Relaxed structures: P63/mmc Hf(10-10) on F-43m BN(110)

5 cells of Hf(10-10) on 9 of BN(110), with [2-42-3] along [3-3-2]; the film is strained by +4.4% and −0.6% in the plane and −1.0% along its normal. The learned potential PET-MAD placed the film on the substrate, for up to three pairs of terminations. DFT then relaxed up to 6 Å on each side of the interface, with the rest of the substrate held and the rest of the film rigid, and the same atoms of each slab alone.

The strained slab of P63/mmc Hf(10-10) alone (Hf50), relaxed in r2SCAN+rVV10:
50
Lattice="7.6592 3.6106 0 -7.6592 7.2211 0 0 0 25.6" pbc="T T F"
Hf -1.025 3.283 7.044
Hf 5.102 4.005 7.044
Hf -5.621 5.449 7.044
Hf 0.506 6.172 7.044
Hf -4.089 8.338 7.044
Hf 0.507 0.755 7.854
Hf 2.039 3.643 7.854
Hf -2.556 5.809 7.854
Hf 3.571 6.532 7.854
Hf -1.024 8.698 7.854
Hf -1.79 1.838 9.638
Hf 4.337 2.561 9.638
Hf -0.258 4.727 9.638
Hf -4.854 6.893 9.638
Hf 1.274 7.615 9.638
Hf 1.274 2.2 10.505
Hf -3.322 4.366 10.505
Hf 2.806 5.088 10.505
Hf -1.79 7.255 10.505
Hf -0.258 10.143 10.505
Hf -1.023 3.282 12.362
Hf 5.104 4.004 12.362
Hf -5.619 5.448 12.362
Hf 0.509 6.17 12.362
Hf -4.087 8.336 12.362
Hf 0.508 0.755 13.237
Hf 2.04 3.643 13.237
Hf -2.555 5.81 13.237
Hf 3.572 6.532 13.237
Hf -1.024 8.698 13.237
Hf -1.794 1.838 15.09
Hf 4.333 2.56 15.09
Hf -0.263 4.727 15.09
Hf -4.858 6.893 15.09
Hf 1.269 7.615 15.09
Hf 1.275 2.201 15.972
Hf -3.32 4.368 15.972
Hf 2.807 5.09 15.972
Hf -1.789 7.256 15.972
Hf -0.257 10.145 15.972
Hf -1.024 3.275 17.759
Hf 5.103 3.997 17.759
Hf -5.62 5.441 17.759
Hf 0.507 6.163 17.759
Hf -4.088 8.329 17.759
Hf 0.505 0.751 18.589
Hf 2.036 3.639 18.589
Hf -2.559 5.806 18.589
Hf 3.568 6.528 18.589
Hf -1.027 8.694 18.589
